Relaxed structures from a DFT study of these cases:
- a Si dangling bond (backed by three C) with N in place of the Si near the interface of SiO2 on the polar faces of 4H-SiC
- a Si dangling bond (backed by three C) near the interface of SiO2 on the polar faces of 4H-SiC

They can include metastable forms and reference structures, such as a clean host or a free molecule. Learned potentials proposed many of the starting structures, and made any amorphous part.

A periodic cell (C91H7NO63Si119), relaxed in HSE06:
281
Lattice="11.0972 0 0 -0.4268 11.089 0 -0.8096 0.6209 25.9901" pbc="T T T"
C 4.065 4.63 0.508
C 3.174 7.621 0.632
C 7.972 1.044 0.742
C 4.942 1.63 0.657
C 0.977 5.296 0.731
C 6.161 6.859 0.708
C 8.278 9.029 0.707
C 10.858 0.111 0.777
C 1.895 2.378 0.771
C 10.022 3.048 0.801
C 7.04 3.887 0.787
C 9.191 6.064 0.813
C 0.19 8.287 0.812
C 5.313 9.814 0.79
C 2.326 10.558 0.77
Si 3.636 2.894 1.242
Si 2.759 5.848 1.177
Si 5.743 5.125 1.298
Si 4.883 8.082 1.337
Si 7.042 10.324 1.281
Si 1.467 0.659 1.391
Si 6.605 2.172 1.361
Si 0.615 3.575 1.395
Si 8.745 4.316 1.399
Si -0.218 6.581 1.443
Si 7.86 7.318 1.353
Si 1.903 8.815 1.351
Si 9.988 9.497 1.383
Si 4.043 11.04 1.371
Si 9.641 1.362 1.509
C 2.762 5.839 3.128
C 6.605 2.148 3.245
C 3.632 2.895 3.168
C 5.737 5.107 3.199
C 7.885 7.316 3.236
C 4.888 8.069 3.22
C 1.916 8.802 3.237
C 7.044 10.31 3.198
C 4.046 11.033 3.248
C 1.479 0.664 3.268
C 9.612 1.385 3.341
C 0.63 3.605 3.271
C 8.745 4.354 3.27
C -0.211 6.567 3.294
C 10.009 9.518 3.263
Si 5.32 3.384 3.848
Si 2.353 4.122 3.824
Si 4.459 6.338 3.825
Si 6.603 8.568 3.837
Si 6.182 0.426 3.868
Si 3.196 1.175 3.862
Si 0.222 1.891 3.926
Si 8.309 2.63 3.897
Si 10.455 4.84 3.896
Si 7.447 5.592 3.857
Si 1.509 7.068 3.852
Si 9.591 7.8 3.889
Si 3.618 9.304 3.868
Si 0.629 10.022 3.882
Si 8.736 10.747 3.903
C 5.326 3.378 5.748
C 2.357 4.121 5.733
C 7.455 5.593 5.748
C 4.468 6.34 5.728
C 1.508 7.069 5.743
C 6.605 8.563 5.736
C 6.183 0.415 5.759
C 3.198 1.17 5.763
C 0.214 1.891 5.798
C 8.309 2.629 5.776
C 10.456 4.844 5.771
C 9.598 7.804 5.769
C 3.623 9.301 5.76
C 0.634 10.025 5.773
C 8.736 10.751 5.781
Si 1.496 0.663 6.405
Si 9.591 1.391 6.388
Si 6.598 2.136 6.383
Si 3.626 2.89 6.39
Si 0.654 3.623 6.379
Si 8.741 4.359 6.376
Si 5.743 5.109 6.364
Si 2.777 5.839 6.378
Si -0.202 6.575 6.364
Si 7.879 7.325 6.364
Si 4.901 8.064 6.369
Si 1.922 8.794 6.384
Si 10.024 9.528 6.397
Si 7.029 10.275 6.398
Si 4.05 11.023 6.393
C 5.743 5.112 8.249
C -0.193 6.58 8.236
C 7.882 7.331 8.239
C 1.496 0.664 8.294
C 9.591 1.388 8.259
C 6.595 2.128 8.267
C 3.628 2.884 8.288
C 0.66 3.621 8.254
C 8.747 4.359 8.254
C 2.776 5.838 8.271
C 4.908 8.062 8.262
C 1.925 8.793 8.269
C 10.027 9.534 8.278
C 7.031 10.279 8.288
C 4.049 11.02 8.29
Si 10.054 3.104 8.848
Si 7.01 3.86 8.846
Si 9.187 6.116 8.828
Si 7.888 0.918 8.919
Si 4.897 1.652 8.945
Si 1.925 2.395 8.925
Si 4.049 4.609 8.919
Si 1.068 5.342 8.895
Si 6.186 6.832 8.892
Si 3.208 7.563 8.901
Si 0.216 8.299 8.888
Si 8.315 9.045 8.904
Si 5.325 9.783 8.921
Si 2.347 10.513 8.917
Si -0.649 11.263 8.907
C 10.064 3.091 10.708
C 7.006 3.856 10.701
C 9.203 6.125 10.678
C 7.89 0.924 10.828
C 1.923 2.398 10.83
C 4.053 4.614 10.827
C 1.069 5.331 10.793
C 6.197 6.834 10.791
C 3.219 7.563 10.796
C 0.214 8.294 10.769
C 8.317 9.046 10.797
C 5.327 9.785 10.823
C 2.342 10.504 10.809
C -0.653 11.27 10.797
C 4.892 1.652 10.874
Si 8.76 4.364 11.102
Si 1.49 0.657 11.406
Si 0.617 3.613 11.445
Si 5.785 5.101 11.396
Si 2.762 5.854 11.427
Si -0.2 6.568 11.395
Si 7.924 7.297 11.392
Si 1.912 8.763 11.409
Si 10.037 9.537 11.392
Si 7.038 10.279 11.438
Si 9.601 1.422 11.451
Si 6.619 2.17 11.458
Si 3.611 2.909 11.501
Si 4.923 8.06 11.455
Si 4.032 10.993 11.477
C 8.795 4.383 12.829
C 1.503 0.618 13.262
C 5.802 5.106 13.276
C 2.619 6.002 13.326
C -0.007 6.616 13.321
C 7.998 7.26 13.288
C 1.851 8.552 13.299
C 10.042 9.556 13.263
C 7.039 10.277 13.327
C 9.597 1.448 13.422
C 6.632 2.194 13.392
C 0.575 3.598 13.389
C 4.954 8.059 13.396
C 4.002 10.96 13.393
C 3.574 2.966 13.457
N 1.485 7.054 13.615
Si 7.667 5.453 13.807
Si 8.395 2.9 13.877
Si 10.277 4.821 13.869
Si 4.502 6.337 13.918
Si 9.721 7.814 13.871
Si 0.65 9.957 13.896
Si 8.749 10.771 13.928
Si 6.171 0.42 13.96
Si 3.163 1.156 13.959
Si 0.242 1.838 13.981
Si 5.346 3.437 13.967
Si 2.201 4.263 14.026
Si 6.716 8.516 13.954
Si 3.542 9.156 14.029
C 8.764 4.417 15.144
O 4.757 6.202 15.54
O 9.606 7.953 15.496
O 0.7 10.179 15.533
O 6.049 0.44 15.571
O 2.95 1.032 15.587
O 0.423 1.623 15.639
O 5.477 3.665 15.599
O 1.918 4.491 15.637
O 7.035 8.537 15.582
O 3.332 8.967 15.65
O 8.758 10.504 15.557
Si 8.522 8.993 16.125
Si 1.533 0.524 16.21
H 8.741 4.447 16.23
Si 5.133 4.956 16.514
O 2.304 6.796 16.927
Si 2.32 5.186 17.047
Si 6.181 0.733 17.138
H 10.367 1.752 17.07
Si 3.014 8.246 17.078
O 7.418 1.747 17.334
O 3.808 4.656 17.382
O 4.85 1.458 17.723
O 6.217 5.303 17.653
O 8.736 8.941 17.698
O 4.454 8.139 17.804
O 5.992 10.376 17.835
O 1.206 11.486 17.812
O 9.992 1.554 17.935
O 2.039 9.09 18.056
O 1.459 4.651 18.31
Si 8.579 2.15 18.381
O 8.67 3.773 18.509
Si 5.509 9.042 18.622
O 8.899 6.475 18.713
Si 8.344 7.984 18.934
Si 1.442 10.311 18.932
O 6.732 8.066 19.022
Si 4.501 2.221 19.111
O 2.943 2.632 19.215
Si 5.829 5.043 19.244
O 5.431 3.488 19.38
Si 8.648 5.066 19.485
Si 1.852 3.744 19.612
O 0.028 10.009 19.642
H 4.783 5.934 19.736
O 8.163 1.451 19.779
O 4.813 9.553 19.973
O 7.172 5.217 20.13
O 0.499 3.038 20.153
O 2.467 10.649 20.161
O 4.896 1.171 20.263
O 8.999 8.591 20.266
O 9.739 4.85 20.649
Si 4.02 10.767 20.656
O 2.422 4.662 20.85
Si 10.06 9.676 20.81
Si 8.666 1.161 21.277
Si -0.533 3.605 21.276
O 9.23 10.968 21.315
O 9.542 2.453 21.728
O 1.058 6.697 21.757
O -0.255 9 22.057
O 7.338 0.942 22.2
Si 1.654 5.241 22.16
O 4.508 10.691 22.201
O 0.407 4.218 22.466
Si 0.198 7.631 22.758
Si 5.617 11.523 23.055
O 9.982 6.783 23.222
O 2.538 5.479 23.496
O 5.224 1.559 23.845
O 1.154 7.924 24.038
O 8.84 4.457 24.127
O 4.129 3.696 24.24
O 9.765 2.03 24.336
O 5.075 5.993 24.318
O 3.939 8.185 24.282
O 6.682 8.241 24.302
O 2.388 10.118 24.349
O 6.165 10.639 24.278
O 2.63 1.584 24.385
O 8.712 10.38 24.355
O 0.005 11.245 24.352
Si 9.601 5.872 24.491
Si 3.681 5.169 24.607
Si 4.085 2.2 24.763
Si 5.321 7.512 24.832
Si 2.444 8.563 24.773
Si 7.316 9.673 24.842
Si 1.504 11.322 24.92
Si 9.637 11.628 24.905
Si 8.805 3.118 25.069
O -0.088 5.664 25.309
O 7.456 2.139 25.356
O 8.565 6.759 25.372
H 1.004 3.007 25.667
H 6.261 4.494 25.683
H -0.638 8.862 25.708
H 4.475 10.448 25.687

A periodic cell (C91H7NO63Si119, charge -1, net moment 1 μB), relaxed in HSE06:
281
Lattice="11.0972 0 0 -0.4268 11.089 0 -0.8096 0.6209 25.9901" pbc="T T T"
C 4.059 4.63 0.51
C 3.168 7.62 0.636
C 7.967 1.043 0.744
C 4.937 1.63 0.66
C 0.971 5.295 0.734
C 6.155 6.858 0.711
C 8.273 9.029 0.709
C 10.853 0.11 0.779
C 1.889 2.377 0.773
C 10.017 3.047 0.804
C 7.034 3.886 0.788
C 9.186 6.064 0.814
C 0.183 8.286 0.815
C 5.308 9.814 0.791
C 2.32 10.557 0.773
Si 3.629 2.893 1.247
Si 2.752 5.847 1.184
Si 5.737 5.124 1.304
Si 4.877 8.082 1.343
Si 7.036 10.323 1.286
Si 1.462 0.658 1.397
Si 6.6 2.172 1.366
Si 0.61 3.575 1.401
Si 8.739 4.316 1.404
Si -0.225 6.58 1.448
Si 7.855 7.318 1.358
Si 1.896 8.815 1.357
Si 9.982 9.496 1.389
Si 4.037 11.039 1.375
Si 9.635 1.361 1.514
C 2.753 5.837 3.13
C 6.597 2.146 3.246
C 3.624 2.893 3.169
C 5.73 5.106 3.2
C 7.879 7.314 3.237
C 4.88 8.068 3.222
C 1.908 8.8 3.239
C 7.038 10.309 3.199
C 4.038 11.031 3.249
C 1.472 0.663 3.271
C 9.606 1.382 3.343
C 0.623 3.603 3.273
C 8.739 4.352 3.271
C -0.219 6.566 3.296
C 10.002 9.516 3.266
Si 2.345 4.12 3.832
Si 4.451 6.336 3.831
Si 6.596 8.567 3.843
Si 6.174 0.423 3.873
Si 3.188 1.174 3.869
Si 0.215 1.89 3.934
Si 8.302 2.627 3.902
Si 5.313 3.382 3.853
Si 10.449 4.838 3.903
Si 7.44 5.59 3.862
Si 1.5 7.066 3.86
Si 9.585 7.799 3.898
Si 3.61 9.302 3.875
Si 0.621 10.02 3.891
Si 8.73 10.744 3.911
C 5.317 3.375 5.747
C 2.348 4.119 5.735
C 7.446 5.591 5.747
C 4.457 6.339 5.727
C 1.498 7.067 5.748
C 6.597 8.561 5.735
C 6.175 0.41 5.759
C 3.189 1.167 5.765
C 0.207 1.89 5.802
C 8.302 2.624 5.775
C 10.448 4.842 5.774
C 9.59 7.801 5.773
C 3.611 9.299 5.763
C 0.625 10.023 5.778
C 8.73 10.747 5.785
Si 1.487 0.661 6.416
Si 9.584 1.388 6.397
Si 6.59 2.131 6.386
Si 3.617 2.888 6.397
Si 0.646 3.623 6.392
Si 8.732 4.355 6.381
Si 5.733 5.107 6.367
Si 2.766 5.838 6.388
Si -0.211 6.572 6.381
Si 7.87 7.322 6.371
Si 4.892 8.063 6.375
Si 1.91 8.791 6.397
Si 10.017 9.523 6.413
Si 7.022 10.271 6.406
Si 4.041 11.02 6.401
C 8.736 4.351 8.247
C 5.73 5.11 8.241
C -0.207 6.574 8.246
C 7.87 7.329 8.237
C 1.486 0.66 8.299
C 9.584 1.383 8.262
C 6.585 2.121 8.26
C 3.617 2.882 8.288
C 0.652 3.622 8.26
C 2.763 5.837 8.274
C 4.899 8.063 8.259
C 1.911 8.79 8.277
C 10.021 9.525 8.29
C 7.024 10.275 8.291
C 4.04 11.017 8.291
Si 6.995 3.855 8.839
Si 9.169 6.109 8.839
Si 7.881 0.915 8.926
Si 4.886 1.65 8.949
Si 1.914 2.393 8.937
Si 10.046 3.1 8.856
Si 4.037 4.609 8.924
Si 1.055 5.344 8.925
Si 6.175 6.829 8.895
Si 3.201 7.563 8.906
Si 0.206 8.285 8.923
Si 8.308 9.038 8.918
Si 5.318 9.782 8.928
Si 2.338 10.51 8.929
Si -0.657 11.255 8.923
C 10.059 3.087 10.706
C 6.98 3.845 10.679
C 9.173 6.111 10.671
C 7.884 0.924 10.828
C 1.911 2.394 10.834
C 4.039 4.615 10.823
C 1.06 5.337 10.818
C 6.179 6.831 10.784
C 3.221 7.568 10.787
C 0.211 8.271 10.804
C 8.312 9.038 10.806
C 5.324 9.789 10.824
C 2.338 10.502 10.816
C -0.66 11.259 10.808
C 4.88 1.654 10.868
Si 8.734 4.351 11.095
Si 1.483 0.651 11.419
Si 5.774 5.095 11.389
Si 2.764 5.871 11.443
Si 7.902 7.286 11.408
Si 1.921 8.755 11.428
Si 10.038 9.517 11.418
Si 7.038 10.277 11.446
Si 9.597 1.42 11.46
Si 6.607 2.168 11.457
Si 3.597 2.913 11.504
Si 0.609 3.618 11.46
Si -0.244 6.542 11.483
Si 4.919 8.065 11.461
Si 4.03 11 11.482
C 8.715 4.299 12.811
C 1.502 0.605 13.273
C 5.817 5.089 13.263
C 2.764 6.064 13.34
C -0.36 6.464 13.301
C 7.902 7.268 13.297
C 1.988 8.599 13.311
C 10.05 9.515 13.283
C 7.046 10.286 13.329
C 9.595 1.438 13.425
C 6.608 2.182 13.387
C 0.56 3.611 13.395
C 4.959 8.085 13.396
C 4.03 11.003 13.395
C 3.555 2.984 13.451
Si 10.183 4.797 13.823
Si 7.647 5.429 13.786
Si 8.353 2.868 13.877
Si 4.579 6.339 13.902
N 1.967 7.213 13.894
Si 9.642 7.748 13.866
Si 0.675 9.916 13.908
Si 8.768 10.754 13.927
Si 6.182 0.435 13.957
Si 3.16 1.173 13.955
Si 0.243 1.844 13.979
Si 5.33 3.435 13.957
Si 2.189 4.331 14.014
Si 6.691 8.529 13.954
Si 3.606 9.228 14.034
C 8.711 4.385 15.124
O 4.817 6.221 15.533
O 9.537 7.925 15.5
O 0.716 10.167 15.547
O 6.067 0.451 15.575
O 2.951 1.045 15.587
O 0.417 1.615 15.642
O 5.46 3.661 15.594
O 1.937 4.531 15.635
O 6.992 8.578 15.591
O 8.758 10.507 15.561
O 3.392 9.062 15.667
Si 8.494 8.996 16.117
Si 1.536 0.523 16.2
H 8.69 4.433 16.209
Si 5.153 4.965 16.5
O 2.338 6.839 16.945
Si 2.34 5.232 17.034
Si 6.189 0.751 17.135
H 10.373 1.738 17.058
Si 3.045 8.291 17.058
O 7.418 1.774 17.341
O 3.827 4.694 17.382
O 6.241 5.294 17.648
O 4.855 1.472 17.725
O 8.721 8.96 17.697
O 4.478 8.163 17.805
O 1.205 11.504 17.811
O 9.998 1.568 17.933
O 6.009 10.406 17.858
O 2.073 9.121 18.06
O 1.479 4.691 18.304
Si 8.588 2.165 18.377
O 8.685 3.785 18.525
Si 5.521 9.066 18.626
O 8.902 6.492 18.72
Si 8.347 8.003 18.931
Si 1.453 10.332 18.924
O 6.737 8.087 19.047
Si 4.503 2.24 19.107
O 2.945 2.653 19.212
Si 5.833 5.057 19.232
O 5.428 3.506 19.392
Si 8.648 5.084 19.489
Si 1.86 3.775 19.595
O 0.044 10.02 19.646
H 4.793 5.958 19.718
O 8.173 1.463 19.779
O 4.815 9.573 19.978
O 0.502 3.073 20.137
O 7.171 5.231 20.131
O 2.468 10.677 20.166
O 4.897 1.195 20.268
O 9.011 8.605 20.264
O 9.734 4.872 20.663
Si 4.022 10.789 20.654
O 2.429 4.679 20.849
Si 10.071 9.688 20.806
Si 8.676 1.173 21.274
Si -0.528 3.624 21.267
O 9.241 10.98 21.319
O 9.556 2.463 21.724
O 1.057 6.707 21.76
O -0.255 9.009 22.063
O 7.35 0.956 22.204
Si 1.658 5.252 22.157
O 4.51 10.711 22.201
O 0.413 4.227 22.463
Si 0.193 7.638 22.76
Si 5.623 11.537 23.054
O 9.978 6.787 23.225
O 2.538 5.49 23.497
O 5.23 1.57 23.851
O 1.146 7.926 24.044
O 8.839 4.457 24.129
O 4.116 3.697 24.242
O 9.762 2.03 24.338
O 5.072 5.993 24.322
O 3.932 8.182 24.286
O 6.674 8.244 24.305
O 6.166 10.645 24.275
O 2.631 1.579 24.385
O 2.383 10.116 24.353
O 8.71 10.378 24.359
O 0.002 11.247 24.355
Si 9.598 5.873 24.493
Si 3.675 5.172 24.612
Si 4.083 2.202 24.767
Si 5.315 7.512 24.838
Si 2.438 8.562 24.779
Si 7.311 9.676 24.845
Si 1.501 11.321 24.924
Si 9.634 11.627 24.909
Si 8.803 3.118 25.073
O -0.093 5.666 25.312
O 7.454 2.139 25.358
O 8.557 6.757 25.372
H 0.997 3.006 25.67
H 6.255 4.492 25.685
H -0.645 8.861 25.711
H 4.47 10.448 25.688

A periodic cell (C91H7NO63Si119, charge -2), relaxed in HSE06:
281
Lattice="11.0972 0 0 -0.4268 11.089 0 -0.8096 0.6209 25.9901" pbc="T T T"
C 4.055 4.63 0.509
C 3.164 7.62 0.635
C 7.964 1.043 0.742
C 4.934 1.63 0.659
C 0.968 5.295 0.733
C 6.152 6.858 0.709
C 8.269 9.028 0.706
C 10.85 0.109 0.777
C 1.886 2.376 0.771
C 10.015 3.047 0.802
C 7.031 3.885 0.786
C 9.182 6.063 0.811
C 0.18 8.285 0.812
C 5.304 9.813 0.788
C 2.317 10.556 0.771
Si 3.626 2.893 1.249
Si 2.749 5.847 1.187
Si 5.734 5.123 1.305
Si 4.873 8.082 1.344
Si 7.033 10.323 1.287
Si 1.459 0.657 1.398
Si 6.597 2.171 1.366
Si 0.607 3.574 1.403
Si 8.736 4.315 1.404
Si -0.228 6.579 1.448
Si 7.852 7.317 1.358
Si 1.892 8.814 1.358
Si 9.979 9.495 1.389
Si 4.034 11.039 1.376
Si 9.632 1.361 1.514
C 2.75 5.837 3.128
C 6.594 2.145 3.243
C 3.621 2.893 3.167
C 5.726 5.105 3.197
C 7.875 7.314 3.233
C 4.877 8.067 3.219
C 1.905 8.8 3.237
C 7.035 10.308 3.196
C 4.035 11.031 3.247
C 1.469 0.662 3.268
C 9.603 1.382 3.34
C 0.62 3.602 3.27
C 8.735 4.351 3.267
C -0.222 6.565 3.293
C 9.998 9.515 3.263
Si 2.342 4.119 3.835
Si 4.448 6.336 3.834
Si 6.592 8.566 3.845
Si 6.171 0.423 3.875
Si 3.185 1.173 3.871
Si 0.212 1.889 3.936
Si 8.299 2.626 3.903
Si 5.309 3.381 3.856
Si 10.445 4.837 3.904
Si 7.437 5.589 3.864
Si 1.497 7.066 3.863
Si 9.581 7.798 3.899
Si 3.606 9.301 3.878
Si 0.618 10.02 3.893
Si 8.726 10.744 3.912
C 5.313 3.374 5.744
C 2.346 4.118 5.733
C 7.442 5.589 5.744
C 4.454 6.338 5.725
C 1.495 7.066 5.745
C 6.593 8.56 5.732
C 6.171 0.408 5.756
C 3.185 1.167 5.762
C 0.203 1.89 5.799
C 8.298 2.623 5.771
C 10.445 4.841 5.77
C 9.587 7.8 5.769
C 3.608 9.298 5.76
C 0.622 10.023 5.775
C 8.726 10.746 5.781
Si 1.484 0.66 6.42
Si 9.581 1.387 6.4
Si 6.586 2.129 6.39
Si 3.614 2.887 6.403
Si 0.643 3.622 6.396
Si 8.729 4.353 6.383
Si 5.729 5.106 6.371
Si 2.764 5.837 6.394
Si -0.214 6.57 6.383
Si 7.867 7.321 6.373
Si 4.889 8.061 6.38
Si 1.907 8.791 6.402
Si 10.013 9.523 6.414
Si 7.018 10.27 6.41
Si 4.037 11.019 6.406
C 8.733 4.348 8.242
C 5.726 5.107 8.238
C -0.21 6.572 8.24
C 7.867 7.327 8.232
C 1.483 0.661 8.295
C 9.581 1.381 8.258
C 6.581 2.118 8.257
C 3.615 2.882 8.288
C 0.65 3.622 8.258
C 2.761 5.837 8.273
C 4.896 8.061 8.257
C 1.907 8.789 8.274
C 10.016 9.525 8.283
C 7.02 10.274 8.287
C 4.035 11.016 8.287
Si 6.992 3.851 8.841
Si 9.167 6.106 8.841
Si 7.877 0.913 8.929
Si 1.911 2.392 8.943
Si 10.045 3.099 8.858
Si 4.032 4.609 8.936
Si 1.054 5.344 8.934
Si 6.172 6.825 8.899
Si 3.196 7.563 8.914
Si 0.199 8.282 8.924
Si 8.303 9.036 8.92
Si 5.313 9.782 8.934
Si 2.334 10.51 8.936
Si -0.66 11.254 8.926
Si 4.882 1.647 8.959
C 10.061 3.084 10.702
C 6.979 3.839 10.675
C 9.172 6.106 10.665
C 7.883 0.921 10.825
C 1.909 2.394 10.833
C 4.036 4.617 10.83
C 1.064 5.34 10.818
C 6.18 6.824 10.778
C 3.219 7.575 10.786
C 0.202 8.27 10.791
C 8.307 9.034 10.8
C 5.321 9.789 10.819
C 2.332 10.505 10.811
C -0.664 11.257 10.804
C 4.877 1.648 10.868
Si 8.734 4.347 11.093
Si 1.481 0.65 11.424
Si 5.777 5.09 11.396
Si 7.903 7.28 11.409
Si 1.91 8.76 11.432
Si 10.033 9.513 11.419
Si 7.033 10.274 11.447
Si 9.596 1.419 11.462
Si 6.602 2.161 11.463
Si 3.597 2.911 11.514
Si 0.612 3.622 11.464
Si 2.767 5.886 11.47
Si -0.24 6.542 11.501
Si 4.923 8.064 11.464
Si 4.024 10.989 11.515
C 8.72 4.284 12.805
C 1.496 0.607 13.273
C 5.847 5.069 13.264
C -0.359 6.456 13.299
C 7.908 7.265 13.294
C 1.935 8.654 13.274
C 10.03 9.518 13.278
C 7.044 10.287 13.325
C 9.597 1.436 13.421
C 6.611 2.167 13.388
C 0.562 3.612 13.393
C 2.822 6.088 13.354
C 5.004 8.066 13.363
C 4.03 10.972 13.405
C 3.555 2.981 13.452
Si 10.187 4.803 13.806
Si 7.66 5.421 13.778
Si 6.156 0.415 13.948
Si 3.177 1.145 13.949
Si 8.353 2.861 13.871
Si 4.61 6.331 13.877
Si 9.653 7.735 13.855
Si 6.698 8.528 13.936
Si 0.658 9.914 13.895
Si 8.76 10.755 13.918
Si 0.248 1.848 13.973
Si 5.334 3.424 13.951
Si 2.187 4.363 14.006
N 2.39 7.379 14.018
Si 3.539 9.013 14.064
C 8.72 4.381 15.116
O 4.841 6.222 15.52
O 9.539 7.923 15.494
O 0.704 10.165 15.54
O 6.085 0.455 15.574
O 2.948 1.052 15.586
O 0.41 1.614 15.642
O 5.462 3.651 15.594
O 1.936 4.543 15.635
O 6.992 8.577 15.58
O 8.755 10.509 15.557
O 3.405 9.136 15.725
Si 8.494 8.993 16.099
Si 1.536 0.519 16.184
H 8.699 4.434 16.2
Si 5.16 4.966 16.483
H 10.371 1.72 17.047
Si 2.349 5.242 17.026
O 2.339 6.847 16.974
Si 6.185 0.748 17.128
Si 3.045 8.301 17.065
O 7.407 1.778 17.357
O 3.836 4.702 17.377
O 6.247 5.291 17.641
O 4.851 1.469 17.727
O 8.717 8.96 17.686
O 4.473 8.154 17.832
O 1.204 11.502 17.802
O 9.998 1.571 17.928
O 6.004 10.41 17.868
O 2.07 9.112 18.092
O 1.49 4.692 18.302
Si 8.588 2.166 18.372
O 8.69 3.786 18.532
Si 5.519 9.067 18.63
O 8.903 6.496 18.725
Si 8.348 8.01 18.921
Si 1.456 10.342 18.921
Si 4.506 2.241 19.103
O 6.739 8.094 19.058
O 2.948 2.65 19.222
Si 5.83 5.06 19.218
O 5.426 3.51 19.392
Si 8.643 5.088 19.487
Si 1.863 3.778 19.589
H 4.793 5.961 19.708
O 0.048 10.044 19.66
O 8.182 1.467 19.782
O 4.822 9.578 19.99
O 0.503 3.082 20.137
O 7.165 5.233 20.127
O 2.471 10.696 20.168
O 4.907 1.203 20.271
O 9.018 8.613 20.256
O 9.726 4.877 20.668
Si 4.025 10.799 20.651
Si 10.071 9.696 20.804
O 2.43 4.68 20.851
Si 8.679 1.178 21.276
Si -0.53 3.63 21.264
O 9.237 10.981 21.331
O 9.561 2.467 21.729
O 1.056 6.71 21.76
O -0.261 9.011 22.065
O 7.351 0.966 22.209
Si 1.656 5.254 22.154
O 4.506 10.723 22.204
O 0.41 4.233 22.464
Si 0.189 7.64 22.757
Si 5.622 11.544 23.052
O 9.975 6.787 23.224
O 2.534 5.494 23.497
O 5.233 1.576 23.856
O 1.141 7.926 24.043
O 8.837 4.456 24.128
O 4.108 3.697 24.239
O 9.761 2.029 24.338
O 5.068 5.993 24.32
O 3.928 8.18 24.284
O 6.668 8.246 24.302
O 6.164 10.647 24.272
O 2.631 1.576 24.383
O 2.379 10.114 24.352
O 8.707 10.378 24.358
O 0 11.247 24.354
Si 9.595 5.872 24.491
Si 3.67 5.173 24.612
Si 4.08 2.203 24.768
Si 5.311 7.512 24.838
Si 2.433 8.56 24.779
Si 7.306 9.678 24.844
Si 1.499 11.32 24.924
Si 9.632 11.627 24.91
Si 8.802 3.118 25.073
O -0.095 5.666 25.309
O 7.453 2.138 25.356
O 8.553 6.756 25.369
H 0.994 3.005 25.668
H 6.253 4.491 25.682
H -0.647 8.861 25.709
H 4.467 10.448 25.686
